Relaxed structures: P4/nmm CaHBr(001) on F-43m CdSe(100)

5 cells of CaHBr(001) on 4 of CdSe(100), with [2-10] along [01-1]; the film is strained by +0.6% and +0.6% in the plane and −1.1% along its normal. The learned potential PET-MAD placed the film on the substrate, for up to three pairs of terminations. DFT then relaxed up to 6 Å on each side of the interface, with the rest of the substrate held and the rest of the film rigid, and the same atoms of each slab alone.

The interface (30 Br, 30 Ca, 32 Cd, 30 H and 32 Se atoms), relaxed in r2SCAN+rVV10:
154
Lattice="0 8.6421 0 -8.6421 0 0 0 0 60.48" pbc="T T F"
Cd -4.329 4.314 7.345
Cd -0.008 8.635 7.345
Se -2.452 -0.001 7.463
Se -6.773 4.32 7.463
Se -1.885 4.318 7.463
Se -6.206 8.639 7.463
Cd -6.486 2.158 9.02
Cd -2.165 2.159 9.023
Cd -6.486 6.48 9.023
Cd -2.165 6.479 9.02
Se -0.004 2.148 10.571
Se -4.327 2.174 10.571
Se -4.325 6.469 10.571
Se -0.006 6.495 10.571
Cd -4.321 0 12.087
Cd 0 0 12.087
Cd -4.321 4.321 12.087
Cd 0 4.321 12.087
Se -6.482 0 13.615
Se -2.16 0 13.615
Se -6.482 4.321 13.615
Se -2.16 4.321 13.615
Cd -6.482 2.16 15.143
Cd -2.16 2.16 15.143
Cd -6.482 6.482 15.143
Cd -2.16 6.482 15.143
Se -4.321 2.16 16.671
Se 0 2.16 16.671
Se -4.321 6.482 16.671
Se 0 6.482 16.671
Cd -4.321 0 18.198
Cd 0 0 18.198
Cd -4.321 4.321 18.198
Cd 0 4.321 18.198
Se -6.482 0 19.726
Se -2.16 0 19.726
Se -6.482 4.321 19.726
Se -2.16 4.321 19.726
Cd -6.482 2.16 21.254
Cd -2.16 2.16 21.254
Cd -6.482 6.482 21.254
Cd -2.16 6.482 21.254
Se -4.321 2.16 22.781
Se 0 2.16 22.781
Se -4.321 6.482 22.781
Se 0 6.482 22.781
Cd -4.321 0 24.309
Cd 0 0 24.309
Cd -4.321 4.321 24.309
Cd 0 4.321 24.309
Se -6.497 4.332 25.832
Se -2.145 4.353 25.818
Se -6.467 8.608 25.834
Se -2.173 8.622 25.821
Cd -6.501 2.148 27.336
Cd -2.164 2.17 27.306
Cd -6.47 6.466 27.419
Cd -2.134 6.487 27.399
Se -0.028 1.902 28.881
Se -4.321 2.411 28.864
Se -4.29 6.144 28.961
Se -8.63 6.812 28.979
Cd -4.248 8.605 29.136
Cd -0.065 4.35 29.188
Br -1.099 4.614 32.273
Br -6.297 6.375 32.334
Br -2.844 8.147 32.266
Br -7.98 1.187 32.397
Br -4.574 2.933 32.426
Ca -3.708 5.521 33.636
Ca -0.228 7.247 33.628
Ca -5.426 0.331 33.701
Ca -1.964 2.054 33.671
Ca -7.144 3.783 33.699
H -1.109 0.316 34.927
H -3.682 1.182 34.948
H -0.245 2.929 34.942
H -2.815 3.802 34.929
H -8.031 5.517 34.927
H -1.965 6.38 34.895
H -4.547 7.241 34.931
H -7.155 8.093 34.948
H -6.287 2.057 34.97
H -5.421 4.667 34.95
Ca -8.019 1.188 36.215
Ca -4.551 2.927 36.21
Ca -1.104 4.656 36.223
Ca -6.288 6.379 36.221
Ca -2.825 8.102 36.225
Br -5.422 0.329 37.505
Br -1.965 2.057 37.505
Br -7.15 3.785 37.505
Br -3.693 5.514 37.505
Br -0.236 7.242 37.505
Br -8.014 1.195 40.143
Br -4.557 2.923 40.143
Br -1.1 4.651 40.143
Br -6.285 6.38 40.143
Br -2.829 8.108 40.143
Ca -5.422 0.331 41.44
Ca -1.965 2.059 41.44
Ca -7.15 3.787 41.44
Ca -3.693 5.516 41.44
Ca -0.236 7.244 41.44
H -1.103 0.331 42.724
H -3.692 1.192 42.724
H -6.288 2.06 42.724
H -0.235 2.921 42.724
H -2.832 3.788 42.724
H -5.42 4.649 42.724
H -8.017 5.517 42.724
H -1.964 6.378 42.724
H -4.56 7.245 42.724
H -7.149 8.106 42.724
Ca -8.014 1.194 44.005
Ca -4.558 2.922 44.005
Ca -1.101 4.651 44.005
Ca -6.286 6.379 44.005
Ca -2.829 8.107 44.005
Br -5.422 0.329 45.302
Br -1.965 2.057 45.302
Br -7.15 3.785 45.302
Br -3.693 5.514 45.302
Br -0.236 7.242 45.302
Br -8.014 1.195 47.94
Br -4.557 2.923 47.94
Br -1.1 4.651 47.94
Br -6.285 6.38 47.94
Br -2.829 8.108 47.94
Ca -5.428 0.332 49.224
Ca -1.972 2.061 49.224
Ca -7.157 3.789 49.224
Ca -3.7 5.518 49.224
Ca -0.243 7.246 49.224
H -1.104 0.334 50.511
H -3.699 1.195 50.511
H -6.29 2.062 50.511
H -0.242 2.923 50.511
H -2.833 3.79 50.511
H -5.428 4.652 50.511
H -8.018 5.519 50.511
H -1.971 6.38 50.511
H -4.561 7.247 50.511
H -7.156 8.109 50.511
Ca -8.017 1.198 51.789
Ca -4.56 2.926 51.789
Ca -1.103 4.655 51.789
Ca -6.289 6.383 51.789
Ca -2.832 8.112 51.789
Br -5.424 0.334 53.135
Br -1.968 2.062 53.135
Br -7.153 3.791 53.135
Br -3.696 5.519 53.135
Br -0.239 7.247 53.135

The strained slab of P4/nmm CaHBr(001) alone (30 Br, 30 Ca and 30 H atoms), relaxed in r2SCAN+rVV10:
90
Lattice="0 8.6421 0 -8.6421 0 0 0 0 34.56" pbc="T T F"
Br -8.012 1.192 6.867
Br -4.556 2.921 6.867
Br -1.099 4.649 6.867
Br -6.284 6.378 6.867
Br -2.827 8.106 6.867
Ca -5.42 0.329 8.21
Ca -1.963 2.058 8.21
Ca -7.149 3.786 8.21
Ca -3.692 5.514 8.21
Ca -0.235 7.243 8.21
H -1.1 0.327 9.489
H -3.692 1.191 9.489
H -6.285 2.055 9.489
H -0.236 2.919 9.489
H -2.829 3.784 9.489
H -5.421 4.648 9.489
H -8.014 5.512 9.489
H -1.964 6.376 9.489
H -4.557 7.24 9.489
H -7.149 8.105 9.489
Ca -8.012 1.191 10.777
Ca -4.556 2.919 10.777
Ca -1.099 4.648 10.777
Ca -6.284 6.376 10.777
Ca -2.827 8.104 10.777
Br -5.419 0.324 12.064
Br -1.962 2.052 12.064
Br -7.147 3.781 12.064
Br -3.69 5.509 12.064
Br -0.233 7.238 12.064
Br -8.011 1.19 14.701
Br -4.554 2.918 14.701
Br -1.097 4.647 14.701
Br -6.282 6.375 14.701
Br -2.825 8.104 14.701
Ca -5.419 0.326 15.998
Ca -1.962 2.054 15.998
Ca -7.147 3.783 15.998
Ca -3.69 5.511 15.998
Ca -0.233 7.239 15.998
H -1.1 0.327 17.282
H -3.689 1.187 17.282
H -6.285 2.055 17.282
H -0.232 2.916 17.282
H -2.829 3.783 17.282
H -5.418 4.644 17.282
H -8.014 5.512 17.282
H -1.961 6.373 17.282
H -4.557 7.24 17.282
H -7.146 8.101 17.282
Ca -8.011 1.189 18.564
Ca -4.554 2.917 18.564
Ca -1.098 4.646 18.564
Ca -6.283 6.374 18.564
Ca -2.826 8.103 18.564
Br -5.419 0.324 19.861
Br -1.962 2.052 19.861
Br -7.147 3.781 19.861
Br -3.69 5.509 19.861
Br -0.233 7.238 19.861
Br -8.011 1.19 22.498
Br -4.554 2.918 22.498
Br -1.097 4.647 22.498
Br -6.282 6.375 22.498
Br -2.825 8.104 22.498
Ca -5.425 0.328 23.783
Ca -1.969 2.056 23.783
Ca -7.154 3.784 23.783
Ca -3.697 5.513 23.783
Ca -0.24 7.241 23.783
H -1.101 0.329 25.069
H -3.696 1.19 25.07
H -6.287 2.057 25.069
H -0.239 2.919 25.07
H -2.83 3.786 25.069
H -5.425 4.647 25.07
H -8.015 5.514 25.069
H -1.968 6.375 25.07
H -4.558 7.243 25.069
H -7.153 8.104 25.07
Ca -8.014 1.193 26.347
Ca -4.557 2.922 26.347
Ca -1.101 4.65 26.347
Ca -6.286 6.378 26.347
Ca -2.829 8.107 26.347
Br -5.421 0.329 27.693
Br -1.965 2.058 27.693
Br -7.15 3.786 27.693
Br -3.693 5.514 27.693
Br -0.236 7.243 27.693

The interface (30 Br, 30 Ca, 32 Cd, 30 H and 32 Se atoms), relaxed in r2SCAN+rVV10:
154
Lattice="0 8.6421 0 -8.6421 0 0 0 0 61.44" pbc="T T F"
Se -6.499 4.314 6.523
Se -2.178 8.635 6.523
Cd -2.158 1.644 8.397
Cd -6.486 2.676 8.407
Cd -6.479 5.965 8.397
Cd -2.165 6.997 8.407
Se -4.322 2.162 9.853
Se -0.007 2.163 9.86
Se -4.329 6.485 9.86
Se -0.001 6.483 9.853
Cd -8.619 0.001 11.4
Cd -4.342 0.005 11.403
Cd -4.298 4.322 11.4
Cd -0.021 4.327 11.403
Se -6.482 0 12.921
Se -2.16 0 12.921
Se -6.482 4.321 12.921
Se -2.16 4.321 12.921
Cd -6.482 2.16 14.449
Cd -2.16 2.16 14.449
Cd -6.482 6.482 14.449
Cd -2.16 6.482 14.449
Se -4.321 2.16 15.977
Se 0 2.16 15.977
Se -4.321 6.482 15.977
Se 0 6.482 15.977
Cd -4.321 0 17.505
Cd 0 0 17.505
Cd -4.321 4.321 17.505
Cd 0 4.321 17.505
Se -6.482 0 19.032
Se -2.16 0 19.032
Se -6.482 4.321 19.032
Se -2.16 4.321 19.032
Cd -6.482 2.16 20.56
Cd -2.16 2.16 20.56
Cd -6.482 6.482 20.56
Cd -2.16 6.482 20.56
Se -4.321 2.16 22.088
Se 0 2.16 22.088
Se -4.321 6.482 22.088
Se 0 6.482 22.088
Cd -4.321 0 23.616
Cd 0 0 23.616
Cd -4.321 4.321 23.616
Cd 0 4.321 23.616
Se -6.482 0 25.143
Se -2.16 0 25.143
Se -6.482 4.321 25.143
Se -2.16 4.321 25.143
Cd -6.448 6.47 26.622
Cd -2.168 6.498 26.635
Cd -2.16 2.14 26.698
Cd -6.467 2.181 26.702
Se -8.622 6.455 28.054
Se -4.316 6.518 28.118
Se -8.636 2.116 28.31
Se -4.31 2.187 28.341
Cd -0.433 4.352 29.629
Cd -3.768 4.424 29.666
Cd -8.205 8.501 29.674
Cd -4.84 8.603 29.695
Se -2.059 5.247 31.303
Se -6.514 7.879 31.406
Br -7.644 4.941 34.074
Br -4.179 6.684 34.118
Br -0.746 8.428 34.074
Br -5.891 1.566 34.169
Br -2.473 3.163 34.207
Ca -1.59 5.818 35.414
Ca -6.78 7.558 35.393
Ca -3.321 0.63 35.489
Ca -8.505 2.365 35.465
Ca -5.052 4.1 35.483
H -7.642 0.627 36.712
H -1.579 1.485 36.747
H -6.788 3.244 36.742
H -0.723 4.105 36.721
H -3.315 4.968 36.727
H -5.925 5.836 36.715
H -8.504 6.689 36.694
H -2.447 7.54 36.723
H -5.06 8.408 36.722
H -4.189 2.365 36.761
Ca -5.918 1.5 38.002
Ca -2.453 3.232 37.998
Ca -7.645 4.968 38.004
Ca -4.187 6.688 38.001
Ca -0.722 8.407 38.005
Br -3.321 0.638 39.296
Br -8.506 2.366 39.296
Br -5.049 4.095 39.296
Br -1.592 5.823 39.296
Br -6.778 7.552 39.296
Br -5.913 1.504 41.934
Br -2.456 3.232 41.934
Br -7.641 4.961 41.934
Br -4.184 6.689 41.934
Br -0.728 8.418 41.934
Ca -3.321 0.64 43.23
Ca -8.506 2.368 43.23
Ca -5.049 4.097 43.23
Ca -1.592 5.825 43.23
Ca -6.778 7.553 43.23
H -7.644 0.641 44.514
H -1.591 1.502 44.514
H -4.188 2.369 44.514
H -6.777 3.23 44.514
H -0.731 4.097 44.514
H -3.32 4.958 44.514
H -5.916 5.826 44.514
H -8.505 6.687 44.514
H -2.459 7.554 44.514
H -5.048 8.415 44.514
Ca -5.913 1.503 45.796
Ca -2.457 3.231 45.796
Ca -7.642 4.96 45.796
Ca -4.185 6.688 45.796
Ca -0.728 8.417 45.796
Br -3.321 0.638 47.093
Br -8.506 2.366 47.093
Br -5.049 4.095 47.093
Br -1.592 5.823 47.093
Br -6.778 7.552 47.093
Br -5.913 1.504 49.731
Br -2.456 3.232 49.731
Br -7.641 4.961 49.731
Br -4.184 6.689 49.731
Br -0.728 8.418 49.731
Ca -3.328 0.642 51.015
Ca -8.513 2.37 51.015
Ca -5.056 4.098 51.015
Ca -1.599 5.827 51.015
Ca -6.784 7.555 51.015
H -7.646 0.643 52.301
H -1.598 1.504 52.302
H -4.189 2.371 52.301
H -6.784 3.233 52.302
H -0.732 4.1 52.301
H -3.327 4.961 52.302
H -5.917 5.828 52.301
H -8.512 6.689 52.302
H -2.46 7.557 52.301
H -5.055 8.418 52.302
Ca -5.916 1.507 53.579
Ca -2.459 3.236 53.579
Ca -7.645 4.964 53.579
Ca -4.188 6.692 53.579
Ca -0.731 8.421 53.579
Br -3.324 0.643 54.926
Br -8.509 2.372 54.926
Br -5.052 4.1 54.926
Br -1.595 5.828 54.926
Br -6.78 7.557 54.926
